Relaxed crystal structures

GeF4 (I-43m), relaxed in r2SCAN:
{"group": "I-43m", "cell": {"a": 5.389}, "sites": [["Ge", "2a", 0, 0, 0], ["F", "8c", 0.1812, 0.1812, 0.1812]]}

GeBr2 (Fd-3m), relaxed in r2SCAN:
{"group": "Fd-3m", "origin": 2, "cell": {"a": 11.391}, "sites": [["Ge", "16d", 0.5, 0.5, 0.5], ["Br", "32e", 0.2521, 0.2521, 0.2521]]}

CsGeI3 (Pm-3m), relaxed in r2SCAN:
{"group": "Pm-3m", "cell": {"a": 5.941}, "sites": [["Cs", "1a", 0, 0, 0], ["Ge", "1b", 0.5, 0.5, 0.5], ["I", "3c", 0, 0.5, 0.5]]}

Na2SrGe (Fm-3m), relaxed in r2SCANh:
{"group": "Fm-3m", "cell": {"a": 7.422}, "sites": [["Na", "8c", 0.25, 0.25, 0.25], ["Sr", "4b", 0.5, 0.5, 0.5], ["Ge", "4a", 0, 0, 0]]}

Cs2CdGe4 (F-43m), relaxed in r2SCANh:
{"group": "F-43m", "cell": {"a": 9.665}, "sites": [["Cs", "4b", 0.5, 0.5, 0.5], ["Cs", "4d", 0.75, 0.75, 0.75], ["Cd", "4c", 0.25, 0.25, 0.25], ["Ge", "16e", 0.0915, 0.0915, 0.0915]]}

RaBaGe (F-43m), relaxed in r2SCAN:
{"group": "F-43m", "cell": {"a": 8.136}, "sites": [["Ba", "4c", 0.25, 0.25, 0.25], ["Ra", "4d", 0.75, 0.75, 0.75], ["Ge", "4a", 0, 0, 0]]}

CsGeI3 (P212121), relaxed in r2SCAN:
{"group": "P2_12_12_1", "cell": {"a": 10.339, "b": 4.863, "c": 17.568}, "sites": [["Cs", "4a", 0.4127, 0.2345, 0.9181], ["Ge", "4a", 0.1557, 0.332, 0.684], ["I", "4a", 0.1732, 0.2889, 0.247], ["I", "4a", 0.2893, 0.2691, 0.5459], ["I", "4a", 0.0217, 0.2248, 0.8644]]}
